Relaxed structures: P21/c NdPO4(010) on Cmce P(010)

2 cells of NdPO4(010) on 6 of P(010), with [100] along [100]; the film is strained by +3.0% and +2.7% in the plane and −1.8% along its normal. The learned potential PET-MAD placed the film on the substrate, for up to three pairs of terminations. DFT then relaxed up to 6 Å on each side of the interface, with the rest of the substrate held and the rest of the film rigid, and the same atoms of each slab alone.

The interface (24 Nd, 96 O and 144 P atoms), relaxed in r2SCAN+rVV10:
264
Lattice="-6.5743 0 0 -3.2871 -13.451 0 0 0 60.48" pbc="T T F"
P -6.582 -13.015 7.176
P -3.295 -13.015 7.176
P -8.226 -11.558 7.182
P -4.939 -11.558 7.182
P -6.582 -8.531 7.176
P -3.295 -8.531 7.176
P -8.226 -7.075 7.182
P -4.939 -7.075 7.182
P -6.582 -4.047 7.176
P -3.295 -4.047 7.176
P -4.939 -2.591 7.182
P -1.651 -2.591 7.182
P -8.225 -10.777 9.272
P -4.938 -10.777 9.272
P -6.583 -9.314 9.268
P -3.296 -9.314 9.268
P -4.938 -6.293 9.272
P -1.651 -6.293 9.272
P -6.583 -4.83 9.268
P -3.296 -4.83 9.268
P -4.938 -1.81 9.272
P -1.651 -1.81 9.272
P -6.583 -0.346 9.268
P -3.296 -0.346 9.268
P -8.218 -13.064 12.488
P -4.931 -13.064 12.488
P -6.574 -11.596 12.488
P -3.287 -11.596 12.488
P -8.218 -8.58 12.488
P -4.931 -8.58 12.488
P -6.574 -7.112 12.488
P -3.287 -7.112 12.488
P -4.931 -4.097 12.488
P -1.644 -4.097 12.488
P -6.574 -2.629 12.488
P -3.287 -2.629 12.488
P -6.574 -10.822 14.599
P -3.287 -10.822 14.599
P -8.218 -9.354 14.599
P -4.931 -9.354 14.599
P -6.574 -6.339 14.599
P -3.287 -6.339 14.599
P -4.931 -4.871 14.599
P -1.644 -4.871 14.599
P -6.574 -1.855 14.599
P -3.287 -1.855 14.599
P -4.931 -0.387 14.599
P -1.644 -0.387 14.599
P -6.574 -13.064 17.817
P -3.287 -13.064 17.817
P -8.218 -11.596 17.817
P -4.931 -11.596 17.817
P -6.574 -8.58 17.817
P -3.287 -8.58 17.817
P -8.218 -7.112 17.817
P -4.931 -7.112 17.817
P -6.574 -4.097 17.817
P -3.287 -4.097 17.817
P -4.931 -2.629 17.817
P -1.644 -2.629 17.817
P -8.218 -10.822 19.928
P -4.931 -10.822 19.928
P -6.574 -9.354 19.928
P -3.287 -9.354 19.928
P -4.931 -6.339 19.928
P -1.644 -6.339 19.928
P -6.574 -4.871 19.928
P -3.287 -4.871 19.928
P -4.931 -1.855 19.928
P -1.644 -1.855 19.928
P -6.574 -0.387 19.928
P -3.287 -0.387 19.928
P -8.218 -13.064 23.147
P -4.931 -13.064 23.147
P -6.574 -11.596 23.147
P -3.287 -11.596 23.147
P -8.218 -8.58 23.147
P -4.931 -8.58 23.147
P -6.574 -7.112 23.147
P -3.287 -7.112 23.147
P -4.931 -4.097 23.147
P -1.644 -4.097 23.147
P -6.574 -2.629 23.147
P -3.287 -2.629 23.147
P -6.574 -10.822 25.258
P -3.287 -10.822 25.258
P -8.218 -9.354 25.258
P -4.931 -9.354 25.258
P -6.574 -6.339 25.258
P -3.287 -6.339 25.258
P -4.931 -4.871 25.258
P -1.644 -4.871 25.258
P -6.574 -1.855 25.258
P -3.287 -1.855 25.258
P -4.931 -0.387 25.258
P -1.644 -0.387 25.258
P -3.304 -13.117 28.447
P -6.626 -4.168 28.426
P -4.949 -2.733 28.383
P -6.605 -13.087 28.476
P -8.249 -11.62 28.534
P -4.946 -11.638 28.514
P -6.598 -8.68 28.532
P -3.317 -8.662 28.548
P -8.241 -7.199 28.48
P -4.965 -7.197 28.527
P -3.311 -4.216 28.494
P -1.7 -2.696 28.463
P -4.972 -1.986 30.485
P -6.577 -0.474 30.537
P -3.354 -0.507 30.544
P -4.944 -10.921 30.647
P -5.009 -6.352 30.614
P -1.652 -6.399 30.577
P -6.633 -4.878 30.551
P -3.311 -4.934 30.639
P -1.668 -1.931 30.58
P -8.24 -10.889 30.676
P -6.576 -9.433 30.657
P -3.318 -9.425 30.671
O -3.343 -6.939 33.047
O -1.692 -0.204 33.057
O -6.107 -1.616 33.444
O -7.802 -8.414 33.497
Nd -5.555 -7.175 33.89
P -2.136 -7.244 33.932
P -0.47 -0.487 33.929
Nd -3.908 -0.41 33.903
O -9.383 -12.707 34.078
O -6.969 -11.357 34.104
O -7.737 -6.027 34.061
O -5.328 -4.638 34.099
O -5.126 -9.494 34.334
O -3.493 -2.753 34.338
P -5.966 -10.611 35.017
P -4.328 -3.881 35.007
Nd -2.615 -10.388 35.096
Nd -0.981 -3.679 35.097
O -2.741 -7.725 35.283
O -1.044 -1.012 35.278
O -3.231 -4.821 35.548
O -4.879 -11.556 35.557
O -6.893 -10.035 36.129
O -5.26 -3.318 36.124
O -5.409 -6.867 36.228
O -3.756 -0.145 36.234
O -8.986 -12.036 36.867
O -7.349 -5.311 36.868
Nd -4.717 -13.255 37.276
P -8.063 -13.187 37.328
O -3.05 -9.382 37.298
P -6.423 -6.461 37.326
Nd -3.086 -6.523 37.278
O -1.408 -2.656 37.296
O -7.372 -7.6 37.692
O -5.724 -0.875 37.693
O -4.907 -10.984 38.19
O -3.265 -4.257 38.189
O -7.192 -12.664 38.503
Nd -7.221 -9.941 38.538
P -3.951 -9.818 38.479
O -5.548 -5.938 38.503
Nd -5.578 -3.215 38.538
P -2.308 -3.092 38.479
O -4.896 -8.668 38.861
O -3.252 -1.942 38.861
O -2.97 -10.171 39.6
O -2.784 -6.841 39.617
O -1.326 -3.446 39.6
O -1.14 -0.115 39.617
O -7.43 -8.346 40.354
O -5.786 -1.621 40.354
O -6.774 -11.077 40.711
P -1.799 -7.196 40.737
Nd -5.103 -7.075 40.676
O -5.131 -4.351 40.711
P -0.156 -0.47 40.737
Nd -3.46 -0.349 40.676
O -9.128 -12.733 41.077
O -7.484 -6.007 41.077
O -5.022 -9.37 41.546
O -3.378 -2.645 41.546
P -5.909 -10.559 41.889
O -2.665 -7.713 41.916
P -4.265 -3.834 41.889
O -1.021 -0.987 41.916
Nd -2.638 -10.437 41.951
Nd -0.995 -3.712 41.951
O -4.963 -11.708 42.273
O -3.319 -4.982 42.273
O -6.892 -10.206 43.011
O -5.436 -6.811 43.025
O -5.248 -3.48 43.011
O -3.793 -0.086 43.025
O -9.004 -12.03 43.765
O -7.361 -5.305 43.765
Nd -4.757 -13.303 44.088
P -8.06 -13.181 44.147
O -3.084 -9.301 44.121
Nd -3.114 -6.578 44.088
P -6.417 -6.455 44.147
O -1.44 -2.576 44.121
O -7.308 -7.641 44.491
O -5.664 -0.916 44.491
O -4.841 -11.006 44.959
O -3.197 -4.28 44.959
O -7.192 -12.664 45.323
P -3.951 -9.818 45.299
O -5.548 -5.938 45.323
P -2.308 -3.092 45.299
Nd -7.221 -9.941 45.359
Nd -5.578 -3.215 45.359
O -4.896 -8.668 45.681
O -3.252 -1.942 45.681
O -2.97 -10.171 46.42
O -2.784 -6.841 46.437
O -1.326 -3.446 46.42
O -1.14 -0.115 46.437
O -7.43 -8.346 47.174
O -5.786 -1.621 47.174
O -6.774 -11.077 47.532
Nd -5.103 -7.075 47.496
O -5.131 -4.351 47.532
Nd -3.46 -0.349 47.496
P -1.799 -7.196 47.557
P -0.156 -0.47 47.557
O -9.081 -12.751 47.852
O -7.437 -6.026 47.852
O -4.966 -9.442 48.368
O -3.322 -2.717 48.368
P -5.916 -10.58 48.725
O -2.68 -7.66 48.746
P -4.272 -3.855 48.725
O -1.037 -0.935 48.746
Nd -2.676 -10.442 48.819
Nd -1.033 -3.716 48.819
O -5.018 -11.739 49.193
O -3.374 -5.014 49.193
O -6.919 -10.146 49.816
O -5.276 -3.421 49.816
O -5.449 -7.018 49.984
O -3.805 -0.292 49.984
O -9.073 -12.178 50.52
O -7.43 -5.452 50.52
O -2.897 -9.3 50.962
O -1.254 -2.574 50.962
Nd -4.76 -13.356 51.053
P -7.998 -13.125 51.081
Nd -3.117 -6.631 51.053
P -6.355 -6.399 51.081
O -7.207 -7.477 51.799
O -5.564 -0.752 51.799
O -7 -12.358 51.978
O -5.356 -5.633 51.978
O -4.553 -10.982 52.077
O -2.91 -4.257 52.077
Nd -6.847 -9.839 52.176
Nd -5.203 -3.114 52.176
P -3.607 -9.761 52.292
P -1.963 -3.036 52.292
O -4.554 -8.601 52.655
O -2.911 -1.876 52.655
O -9.016 -10.031 53.247
O -7.373 -3.306 53.247

The strained slab of P21/c NdPO4(010) alone (24 Nd, 96 O and 24 P atoms), relaxed in r2SCAN+rVV10:
144
Lattice="-6.5743 0 0 -3.2871 -13.451 0 0 0 33.6" pbc="T T F"
O -3.391 -7.008 6.73
O -1.747 -0.282 6.731
O -7.784 -8.386 7.223
O -6.135 -1.655 7.218
P -2.179 -7.255 7.633
P -0.533 -0.527 7.632
Nd -5.565 -7.186 7.722
Nd -3.923 -0.459 7.721
O -9.45 -12.739 7.798
O -7.806 -6.017 7.798
O -7.02 -11.397 7.903
O -5.377 -4.672 7.903
O -5.173 -9.523 8.128
O -3.529 -2.797 8.128
P -6.017 -10.638 8.805
P -4.373 -3.912 8.805
Nd -2.671 -10.425 8.864
Nd -1.029 -3.701 8.865
O -2.801 -7.743 8.989
O -1.151 -1.02 8.989
O -4.928 -11.585 9.343
O -3.284 -4.859 9.343
O -6.945 -10.057 9.912
O -5.302 -3.332 9.912
O -5.439 -6.91 10.027
O -3.795 -0.185 10.026
O -9.025 -12.067 10.631
O -7.382 -5.341 10.632
Nd -4.752 -13.293 11.039
Nd -3.11 -6.567 11.04
P -8.106 -13.212 11.111
O -3.096 -9.398 11.075
P -6.464 -6.487 11.111
O -1.453 -2.673 11.075
O -7.417 -7.623 11.47
O -5.773 -0.898 11.47
O -4.947 -11.009 11.965
O -3.304 -4.284 11.965
O -7.237 -12.687 12.283
Nd -7.266 -9.964 12.319
P -3.996 -9.841 12.259
O -5.593 -5.962 12.283
Nd -5.623 -3.239 12.319
P -2.353 -3.116 12.259
O -4.941 -8.691 12.641
O -3.297 -1.966 12.641
O -3.014 -10.195 13.38
O -2.829 -6.864 13.397
O -1.371 -3.47 13.38
O -1.185 -0.139 13.397
O -7.475 -8.37 14.134
O -5.831 -1.644 14.134
O -6.819 -11.1 14.492
P -1.844 -7.219 14.517
Nd -5.148 -7.098 14.456
O -5.176 -4.375 14.492
P -0.201 -0.494 14.517
Nd -3.505 -0.373 14.456
O -9.173 -12.756 14.857
O -7.529 -6.031 14.857
O -5.067 -9.394 15.326
O -3.423 -2.668 15.326
P -5.954 -10.583 15.67
Nd -2.683 -10.461 15.731
O -2.71 -7.736 15.696
P -4.31 -3.857 15.67
Nd -1.04 -3.735 15.731
O -1.066 -1.011 15.696
O -5.008 -11.731 16.053
O -3.364 -5.006 16.053
O -6.937 -10.229 16.791
O -5.481 -6.835 16.805
O -5.293 -3.504 16.791
O -3.838 -0.109 16.805
O -9.049 -12.054 17.546
O -7.406 -5.329 17.546
Nd -4.802 -13.327 17.868
P -8.105 -13.204 17.927
O -3.129 -9.325 17.901
Nd -3.159 -6.602 17.868
P -6.462 -6.479 17.927
O -1.485 -2.599 17.901
O -7.353 -7.665 18.271
O -5.709 -0.94 18.271
O -4.886 -11.03 18.739
O -3.242 -4.304 18.739
O -7.237 -12.687 19.104
Nd -7.266 -9.964 19.139
P -3.996 -9.841 19.079
O -5.593 -5.962 19.104
Nd -5.623 -3.239 19.139
P -2.353 -3.116 19.079
O -4.941 -8.691 19.461
O -3.297 -1.966 19.461
O -3.014 -10.195 20.201
O -2.829 -6.864 20.218
O -1.371 -3.47 20.201
O -1.185 -0.139 20.218
O -7.475 -8.37 20.954
O -5.831 -1.644 20.954
O -6.819 -11.1 21.312
P -1.844 -7.219 21.337
Nd -5.148 -7.098 21.276
O -5.176 -4.375 21.312
P -0.201 -0.494 21.337
Nd -3.505 -0.373 21.276
O -9.126 -12.775 21.632
O -7.482 -6.049 21.632
O -5.011 -9.466 22.148
O -3.367 -2.74 22.148
P -5.961 -10.604 22.506
O -2.725 -7.684 22.527
P -4.317 -3.878 22.506
O -1.082 -0.959 22.527
Nd -2.721 -10.466 22.599
Nd -1.078 -3.74 22.599
O -5.063 -11.763 22.973
O -3.419 -5.037 22.973
O -6.964 -10.17 23.596
O -5.321 -3.444 23.596
O -5.494 -7.042 23.765
O -3.85 -0.316 23.765
O -9.118 -12.201 24.3
O -7.475 -5.476 24.3
O -2.942 -9.323 24.742
O -1.298 -2.598 24.742
Nd -4.805 -13.38 24.834
Nd -3.162 -6.654 24.834
P -8.043 -13.148 24.862
P -6.4 -6.423 24.862
O -7.252 -7.501 25.579
O -5.609 -0.775 25.579
O -7.045 -12.382 25.758
O -5.401 -5.656 25.758
O -4.598 -11.006 25.858
O -2.955 -4.28 25.858
Nd -6.892 -9.863 25.956
Nd -5.248 -3.138 25.956
P -3.652 -9.785 26.072
P -2.008 -3.06 26.072
O -4.599 -8.625 26.435
O -2.956 -1.9 26.435
O -2.487 -10.055 27.028
O -0.844 -3.329 27.028
